Relaxed point defects in Sn3WO6 (C2/c)

Each is one defect in a periodic cell, named by the atoms that it adds and removes. Nearby atoms may have rearranged, and its site needn't be the most stable one. Unless it was free, the lattice is the bulk crystal's, which may come from another functional.

One interstitial Cu atom (CuO72Sn36W12, charge +1), loosely relaxed in r2SCAN+rVV10:
121
Lattice="12.6835 0 0.1274 6.3418 12.0602 0.0637 -5.1439 0 12.6897" pbc="T T T"
O 8.629 0.809 0.485
O 14.999 4.875 0.542
O 6.78 2.841 0.611
O 8.66 8.715 0.571
O 6.851 10.851 0.615
O 13.138 6.897 0.66
O 2.442 1.142 0.774
O 8.792 5.226 0.869
O 15.09 9.175 0.919
O 6.494 7.205 1.098
O 12.912 11.223 1.149
W 6.95 1.047 1.238
O 12.941 3.221 1.162
W 13.316 5.084 1.29
W 6.944 9.064 1.256
Sn 0.425 1.026 1.524
Sn 3.72 2.834 1.482
Sn 10.095 6.88 1.529
Sn 13.097 9.068 1.543
O 5 1.141 1.589
Sn 6.748 5.046 1.596
O 11.354 5.191 1.639
O 4.995 9.211 1.588
Sn 16.364 10.879 1.642
Sn 3.727 7.513 1.66
Sn 10.031 11.543 1.739
Sn 10.044 3.546 1.771
O 7.448 1.274 2.906
O 7.431 9.267 2.935
O 13.796 5.339 2.961
Cu 11.401 8.368 3.298
O 2.681 1.258 3.571
O 9.027 5.329 3.636
O 15.387 9.284 3.663
Sn 0.094 3.538 4.712
Sn 6.401 7.515 4.808
O 5.13 1.133 4.884
Sn 3.381 5.047 4.876
O 5.135 9.215 4.884
Sn 12.779 11.531 4.868
Sn 9.702 1.018 4.953
Sn 6.41 2.823 4.985
O 11.464 5.18 4.963
Sn 6.444 10.885 4.964
Sn 12.713 6.871 5.068
Sn 9.713 9.064 5.058
W 3.179 1.045 5.241
W 3.186 9.069 5.215
W 9.5 5.079 5.31
O 9.87 3.215 5.442
O 3.636 7.209 5.371
O 9.901 11.219 5.461
O 1.338 5.225 5.604
O 7.685 1.133 5.702
O 7.721 9.172 5.683
O 3.352 2.84 5.859
O 9.686 6.892 5.935
O 1.501 0.808 5.994
O 14.152 8.72 6.024
O 15.963 10.854 5.988
O 7.816 4.881 6.056
O -0.414 3.146 6.719
O 5.951 7.241 6.852
O 12.28 11.141 6.879
O 10.385 1.146 7.015
O 4.1 5.176 6.95
O 10.375 9.186 7.052
O 6.063 2.883 7.215
O 12.397 6.919 7.24
O 6.064 10.908 7.188
O 3.909 0.795 7.417
O 3.81 8.829 7.401
O 10.212 4.819 7.469
W 10.592 2.954 7.614
W 4.257 6.974 7.569
W 10.596 11.01 7.649
Sn 7.348 1.189 7.938
Sn 4.029 3.023 7.912
Sn 0.975 5.214 7.863
O 2.301 6.845 7.92
Sn 7.351 9.227 7.948
Sn 4.021 11.039 7.902
Sn 0.977 0.5 8.028
O 8.637 2.857 7.984
Sn 10.365 7.018 7.991
O 8.644 10.909 8.002
Sn 7.343 4.522 8.097
Sn 13.739 8.555 8.105
O -1.578 2.755 9.158
O 4.755 6.79 9.25
O 11.107 10.787 9.321
O 0.231 6.779 9.91
O 6.557 2.755 10.008
O 6.553 10.803 9.97
Sn 4.001 0.504 11.143
Sn -2.364 1.187 11.229
Sn 10.326 4.522 11.187
O 2.684 6.842 11.244
Sn 3.935 8.546 11.179
O 9.029 2.858 11.304
Sn 0.959 3.025 11.251
Sn 4.008 5.204 11.313
Sn 7.307 7.017 11.294
Sn 10.32 9.237 11.331
O 9.021 10.909 11.288
Sn 13.648 11.04 11.393
W 0.729 6.971 11.591
W 7.066 11.015 11.642
O 1.083 0.797 11.749
W 7.077 2.958 11.677
O 7.459 4.823 11.819
O 1.166 8.826 11.76
O -1.078 2.885 11.947
O 5.274 6.916 12.049
O 11.602 10.911 12.101
O 0.891 5.171 12.211
O 7.285 9.192 12.239
O 7.28 1.15 12.28
O -0.965 7.226 12.31
O 5.4 3.158 12.447
O 5.386 11.155 12.415

One interstitial Cu atom (CuO72Sn36W12, charge +3), loosely relaxed in r2SCAN+rVV10:
121
Lattice="12.6835 0 0.1274 6.3418 12.0602 0.0637 -5.1439 0 12.6897" pbc="T T T"
O 8.596 8.783 0.512
O 8.653 0.941 0.571
O 6.807 2.957 0.554
O 2.319 4.571 0.557
O 13.25 6.821 0.694
O 6.767 10.835 0.663
O 2.428 1.345 0.81
O 8.726 5.138 0.861
O 15.104 9.129 0.923
O 6.529 7.123 1.09
O 12.772 3.189 1.166
W 6.918 9.035 1.248
W 6.955 1.142 1.258
W 13.237 5.043 1.333
O 12.906 11.361 1.278
Sn 3.689 3.008 1.382
Sn 6.752 4.971 1.388
Sn 0.388 1.061 1.54
O 4.966 1.345 1.609
Sn 9.97 6.87 1.589
O 4.966 9.122 1.618
Sn 10.085 3.469 1.707
O 11.326 5.216 1.661
Sn 3.681 7.466 1.671
Sn 13.084 9.065 1.677
Sn 16.371 10.81 1.664
Sn 10.024 11.736 1.807
O 7.372 1.541 2.93
O 7.406 9.201 2.929
O 13.754 5.209 3.002
Cu 5.059 4.459 3.231
O 2.712 1.512 3.537
O 9.036 5.213 3.577
O 15.382 9.188 3.655
Sn 0.013 3.468 4.743
O 5.13 1.336 4.848
Sn 6.431 7.466 4.787
O 5.136 9.116 4.843
Sn 12.751 11.722 4.782
Sn 9.714 1.055 4.913
O 11.458 5.216 4.922
Sn 9.7 9.074 4.913
Sn 6.403 10.812 4.926
Sn 12.816 6.871 4.998
Sn 6.416 2.989 5.057
Sn 3.353 4.963 5.069
W 3.138 1.132 5.209
W 9.547 5.038 5.246
W 3.185 9.026 5.21
O 9.88 11.349 5.319
O 10.019 3.183 5.409
O 3.572 7.115 5.369
O 7.673 1.33 5.645
O 1.377 5.134 5.593
O 7.68 9.134 5.666
O 1.444 0.919 5.9
O 3.283 2.948 5.904
O 7.78 4.549 5.883
O 9.523 6.81 5.894
O 16.018 10.827 5.919
O 14.189 8.775 6.073
O -0.407 3.257 6.798
O 5.952 7.094 6.807
O 12.249 11.285 6.786
O 10.445 1.153 6.993
O 4.064 5.143 7.015
O 10.402 9.234 6.954
O 6.035 2.933 7.175
O 12.398 6.87 7.215
O 6.054 10.917 7.165
O 3.825 0.844 7.328
O 10.104 4.806 7.43
O 3.911 8.807 7.357
W 10.585 2.945 7.629
W 4.266 6.978 7.588
W 10.582 11.036 7.567
Sn 7.299 1.201 7.905
Sn 0.989 5.201 7.89
O 2.312 6.87 7.926
Sn 10.355 7.017 7.931
Sn 7.348 9.236 7.894
O 8.627 10.922 7.894
Sn 4.018 11.053 7.851
Sn 0.981 0.522 7.959
O 8.643 2.817 7.987
Sn 4.009 2.997 7.972
Sn 7.421 4.544 8.024
Sn 13.664 8.526 8.119
O -1.601 2.781 9.181
O 11.088 10.866 9.234
O 4.778 6.796 9.264
O 0.176 6.802 9.881
O 6.556 2.792 9.959
O 6.554 10.874 10.048
Sn 3.972 0.53 11.203
Sn -2.343 1.212 11.23
Sn 0.953 3.003 11.175
Sn 10.217 4.557 11.238
Sn 3.97 5.208 11.249
O 2.644 6.876 11.217
Sn 3.974 8.534 11.157
O 8.998 2.828 11.278
Sn 7.282 7.024 11.344
Sn 10.289 9.241 11.385
O 9.012 10.929 11.394
Sn 13.616 11.055 11.424
W 7.056 2.954 11.638
W 0.691 6.984 11.556
W 7.056 11.044 11.717
O 1.133 0.851 11.828
O 7.535 4.816 11.838
O 1.046 8.813 11.789
O -1.078 2.944 11.959
O 0.893 5.151 12.132
O 5.24 6.877 12.055
O 11.582 10.921 12.119
O 7.198 1.161 12.274
O 5.365 3.261 12.344
O -0.995 7.101 12.338
O 7.236 9.243 12.329
O 5.39 11.295 12.493

One interstitial Cu atom (CuO72Sn36W12, charge -1), loosely relaxed in r2SCAN+rVV10:
121
Lattice="12.6835 0 0.1274 6.3418 12.0602 0.0637 -5.1439 0 12.6897" pbc="T T T"
O 8.574 9.08 0.392
O 8.614 0.797 0.526
O 6.756 2.815 0.592
O 14.939 4.829 0.575
O 13.07 6.849 0.648
O 8.866 5.165 0.74
O 6.55 10.858 0.689
O 2.403 1.122 0.763
O 15.107 9.284 0.85
O 6.793 7.182 1.007
O 12.84 3.209 1.128
W 6.922 1.011 1.234
W 6.915 9.041 1.234
O 12.842 11.227 1.168
W 13.248 5.064 1.299
Sn 0.376 1.005 1.515
Sn 3.682 2.839 1.544
Sn 6.881 4.943 1.484
Sn 10.04 6.863 1.528
O 4.951 1.157 1.565
Sn 13.176 9.005 1.647
Sn 10.037 3.485 1.688
O 11.304 5.183 1.66
O 4.973 8.966 1.662
Sn 16.47 10.731 1.685
Sn 10.016 11.528 1.706
Sn 3.696 7.233 1.829
O 7.368 1.282 2.922
O 7.447 9.264 2.898
O 13.726 5.266 2.979
Cu 5.122 5.477 3.238
O 2.704 1.357 3.547
O 9.061 5.409 3.622
O 15.322 9.426 3.734
Sn 0.07 3.575 4.744
Sn 6.424 7.452 4.668
O 5.125 9.132 4.83
Sn 12.79 11.626 4.83
O 5.144 1.234 4.875
Sn 6.425 2.91 4.94
O 11.486 5.265 4.948
Sn 9.683 9.08 4.939
Sn 9.746 1.081 4.951
Sn 3.28 5.04 4.977
Sn 6.373 10.848 4.951
Sn 12.768 6.937 5.092
W 3.181 1.094 5.223
W 9.536 5.153 5.294
W 3.173 9.15 5.255
O 3.391 7.281 5.436
O 9.919 11.305 5.419
O 9.929 3.293 5.452
O 7.712 1.207 5.675
O 1.291 5.223 5.69
O 7.685 9.245 5.691
O 3.49 10.956 5.838
O 3.361 2.904 5.861
O 9.719 6.94 5.947
O 1.488 0.893 5.954
O 7.838 4.924 6.019
O 14.187 9.08 6.205
O 5.872 7.09 6.68
O -0.399 3.233 6.78
O 12.283 11.295 6.865
O 10.403 1.236 7.022
O 3.957 5.208 6.992
O 10.427 9.253 6.995
O 6.069 2.956 7.174
O 6.082 10.975 7.191
O 12.414 6.994 7.32
O 3.836 0.844 7.403
O 3.949 8.895 7.412
O 10.214 4.9 7.491
W 4.244 7.033 7.542
W 10.598 3.04 7.637
W 10.611 11.047 7.612
Sn 7.359 1.261 7.916
Sn 4.037 3.05 7.914
Sn 1.006 5.297 7.95
Sn 7.345 9.271 7.889
Sn 4.064 11.124 7.9
Sn 1.045 0.552 7.99
O 8.634 2.938 7.972
Sn 7.338 4.606 8.048
O 2.295 6.976 7.98
Sn 10.368 7.111 7.997
O 8.646 10.924 7.972
Sn 13.68 8.641 8.197
O -1.599 2.828 9.191
O 4.813 6.801 9.192
O 11.123 10.839 9.28
O 6.569 2.717 9.956
O 0.166 6.681 9.97
O 6.551 10.752 9.979
Sn 3.994 8.633 11.104
Sn 3.954 0.511 11.17
Sn -2.366 1.225 11.246
Sn 0.942 2.999 11.239
Sn 10.323 4.56 11.23
Sn 3.976 5.293 11.2
O 2.683 6.961 11.153
O 9.015 2.883 11.303
Sn 7.291 7.051 11.294
O 9.021 10.879 11.267
Sn 10.335 9.243 11.414
Sn 13.614 11.051 11.423
W 7.056 2.953 11.635
W 0.741 6.94 11.62
W 7.065 10.967 11.649
O 1.116 0.763 11.75
O 7.385 4.812 11.792
O 0.938 8.8 11.784
O -1.092 2.923 11.978
O 5.247 6.979 11.968
O 1.121 5.109 12.144
O 11.591 10.942 12.07
O 7.283 1.146 12.253
O 7.277 9.177 12.267
O 5.358 3.085 12.369
O 5.372 11.174 12.385
O -0.856 6.855 12.531

One interstitial Cu atom (CuO72Sn36W12, atomic moments summing to 0.7 μB), loosely relaxed in r2SCAN+rVV10:
121
Lattice="12.6835 0 0.1274 6.3418 12.0602 0.0637 -5.1439 0 12.6897" pbc="T T T"
O 8.559 8.957 0.446
O 8.567 0.837 0.519
O 14.869 4.839 0.527
O 6.701 2.857 0.604
O 13.001 6.856 0.67
O 6.582 10.857 0.662
O 2.342 1.149 0.77
O 8.704 5.161 0.814
O 15.053 9.102 0.903
O 6.59 7.192 1.018
O 12.808 3.196 1.126
W 6.878 1.049 1.23
W 6.881 9.055 1.219
O 12.802 11.259 1.172
W 13.181 5.054 1.286
Sn 0.305 1.015 1.517
Sn 3.608 2.834 1.454
Sn 6.664 5.008 1.522
O 4.897 1.196 1.562
Sn 9.964 6.843 1.566
Sn 3.625 7.371 1.641
O 4.911 9.04 1.622
Sn 13.022 9.008 1.639
Sn 9.912 3.5 1.721
O 11.238 5.159 1.65
Sn 16.354 10.747 1.679
Sn 9.976 11.561 1.736
Cu 4.346 4.98 2.68
O 7.335 1.288 2.918
O 7.379 9.259 2.895
O 13.7 5.265 2.953
O 2.736 1.309 3.56
O 9.1 5.335 3.635
O 15.408 9.319 3.71
Sn 0.13 3.511 4.732
Sn 6.506 7.534 4.78
Sn 12.837 11.566 4.844
O 5.192 1.177 4.869
Sn 6.499 2.837 4.924
O 5.192 9.198 4.882
Sn 9.796 1.031 4.957
Sn 3.414 5.043 5.008
O 11.545 5.198 4.963
Sn 12.827 6.872 5.036
Sn 9.793 9.071 4.962
Sn 6.485 10.875 4.961
W 3.239 1.087 5.231
W 3.24 9.108 5.248
W 9.583 5.103 5.31
O 3.598 7.238 5.424
O 9.96 3.239 5.459
O 9.934 11.289 5.451
O 1.422 5.157 5.633
O 7.765 1.139 5.674
O 7.762 9.192 5.684
O 3.45 2.911 5.836
O 9.784 6.905 5.927
O 3.441 10.91 5.854
O 1.551 0.922 5.987
O 7.896 4.909 6.054
O 14.241 8.916 6.139
O -0.349 3.186 6.767
O 6 7.209 6.819
O 12.329 11.24 6.874
O 10.46 1.182 7.015
O 4.149 5.199 6.956
O 10.457 9.236 7.021
O 6.133 2.894 7.184
O 6.132 10.955 7.187
O 12.481 6.923 7.264
O 3.926 0.841 7.405
O 3.939 8.866 7.438
O 10.274 4.848 7.49
W 10.646 2.989 7.636
W 4.324 7.023 7.579
W 10.65 11.037 7.63
Sn 7.405 1.203 7.909
Sn 4.112 3.016 7.916
Sn 1.048 5.23 7.905
O 2.367 6.886 7.943
Sn 7.414 9.264 7.92
Sn 4.104 11.098 7.91
Sn 1.057 0.551 8.006
O 8.691 2.882 7.985
Sn 10.445 7.056 7.982
O 8.693 10.942 7.986
Sn 7.383 4.541 8.069
Sn 13.755 8.563 8.158
O -1.55 2.763 9.187
O 4.829 6.784 9.249
O 11.148 10.827 9.303
O 0.177 6.719 9.89
O 6.485 2.71 9.97
O 6.516 10.781 9.983
Sn 3.957 8.58 11.125
Sn 3.908 0.493 11.173
Sn -2.446 1.193 11.221
Sn 0.877 3.008 11.238
Sn 10.223 4.537 11.188
O 2.638 6.924 11.175
O 8.938 2.854 11.281
Sn 3.913 5.236 11.267
Sn 7.216 7.027 11.305
O 8.964 10.875 11.326
Sn 10.261 9.214 11.376
Sn 13.541 11.047 11.401
W 6.977 2.946 11.645
W 0.694 6.966 11.559
O 0.985 8.824 11.749
W 7.002 10.996 11.661
O 1.065 0.792 11.753
O 7.344 4.808 11.79
O -1.171 2.898 11.969
O 5.187 6.925 12.016
O 11.52 10.898 12.104
O 0.951 5.154 12.152
O 7.181 1.142 12.271
O -0.991 7.046 12.347
O 7.185 9.195 12.28
O 5.292 3.134 12.393
O 5.312 11.209 12.399

One interstitial Cu atom (CuO72Sn36W12, charge +2, atomic moments summing to 0.9 μB), loosely relaxed in r2SCAN+rVV10:
121
Lattice="12.6835 0 0.1274 6.3418 12.0602 0.0637 -5.1439 0 12.6897" pbc="T T T"
O 8.644 0.934 0.523
O 2.302 4.665 0.517
O 8.599 8.826 0.49
O 6.77 2.931 0.57
O 6.748 10.864 0.643
O 13.187 6.839 0.689
O 2.422 1.278 0.806
O 8.726 5.148 0.848
O 15.1 9.152 0.909
O 6.539 7.169 1.074
W 6.953 1.118 1.242
O 12.798 3.192 1.16
W 6.923 9.065 1.238
O 12.928 11.326 1.226
W 13.25 5.052 1.324
Sn 3.706 2.935 1.43
Sn 6.745 5.012 1.415
Sn 0.376 1.054 1.54
O 4.973 1.262 1.59
Sn 9.986 6.866 1.582
O 4.97 9.146 1.608
Sn 16.377 10.828 1.644
Sn 10.066 3.479 1.718
O 11.319 5.203 1.659
Sn 3.672 7.485 1.661
Sn 13.079 9.074 1.664
Sn 10.016 11.665 1.786
O 7.395 1.466 2.913
O 7.42 9.25 2.915
O 13.761 5.24 2.997
Cu 5.044 4.438 3.231
O 2.695 1.438 3.55
O 9.027 5.246 3.582
O 15.371 9.239 3.668
Sn 0.032 3.477 4.734
Sn 6.439 7.482 4.798
Sn 12.763 11.652 4.805
Sn 9.72 1.048 4.912
O 5.124 1.252 4.866
O 11.466 5.201 4.922
O 5.134 9.139 4.852
Sn 9.705 9.075 4.926
Sn 6.403 10.83 4.943
Sn 6.391 2.923 5.014
Sn 3.355 5.005 5.046
Sn 12.798 6.866 5.006
W 3.144 1.107 5.221
W 3.18 9.056 5.219
W 9.534 5.048 5.256
O 9.991 3.187 5.415
O 3.563 7.16 5.386
O 9.863 11.314 5.366
O 7.675 1.27 5.648
O 1.373 5.142 5.608
O 7.685 9.153 5.678
O 1.456 0.912 5.944
O 3.323 2.919 5.889
O 7.799 4.653 5.93
O 9.592 6.832 5.899
O 16.037 10.856 5.94
O 14.186 8.816 6.092
O -0.397 3.24 6.784
O 5.947 7.115 6.813
O 12.254 11.246 6.805
O 10.443 1.159 6.99
O 4.05 5.161 7.002
O 10.39 9.219 6.976
O 6.054 2.917 7.166
O 12.401 6.883 7.229
O 6.06 10.92 7.181
O 3.843 0.827 7.362
O 10.136 4.814 7.441
O 3.911 8.83 7.38
W 10.589 2.954 7.622
W 4.259 6.994 7.584
W 10.585 11.021 7.588
Sn 7.31 1.198 7.905
Sn 4.026 3 7.947
Sn 0.999 5.205 7.881
O 2.306 6.886 7.93
Sn 10.357 7.018 7.944
Sn 7.351 9.235 7.91
O 8.629 10.917 7.931
Sn 4.024 11.063 7.871
Sn 0.986 0.519 7.99
O 8.643 2.825 7.979
Sn 7.413 4.546 8.028
Sn 13.656 8.534 8.133
O -1.593 2.77 9.174
O 4.767 6.794 9.259
O 11.102 10.829 9.252
O 0.189 6.801 9.888
O 6.547 2.782 9.966
O 6.543 10.837 10.026
Sn 3.983 8.54 11.14
Sn 3.968 0.526 11.168
Sn -2.356 1.204 11.235
Sn 0.933 3.007 11.202
Sn 10.226 4.553 11.238
O 2.65 6.893 11.216
O 8.996 2.832 11.287
Sn 3.957 5.212 11.26
Sn 7.28 7.026 11.333
Sn 10.289 9.24 11.367
O 9.012 10.923 11.354
Sn 13.614 11.066 11.401
W 7.05 2.962 11.645
W 0.697 7.001 11.563
W 7.055 11.029 11.693
O 1.118 0.834 11.79
O 7.505 4.822 11.827
O 1.045 8.836 11.768
O -1.099 2.923 11.974
O 5.236 6.889 12.043
O 0.906 5.169 12.147
O 11.58 10.926 12.099
O 7.197 1.166 12.276
O -0.991 7.123 12.333
O 7.248 9.227 12.306
O 5.354 3.246 12.359
O 5.388 11.257 12.473
